Relaxed structures: K5NI2

In K5NI2, every I atom was replaced by Cl or Br. Each began in the structure of K5NI2, and the atoms and the lattice relaxed within its symmetry.

K5NBr2 (P4/mmm), held on the lattice of K5NI2, relaxed in PBE (VASP):
{"group": "P4/mmm", "cell": {"a": 4.922, "c": 12.64}, "sites": [["Br", "2g", 0, 0, 0.3276], ["K", "1d", 0.5, 0.5, 0.5], ["K", "4i", 0, 0.5, 0.1306], ["N", "1c", 0.5, 0.5, 0]]}
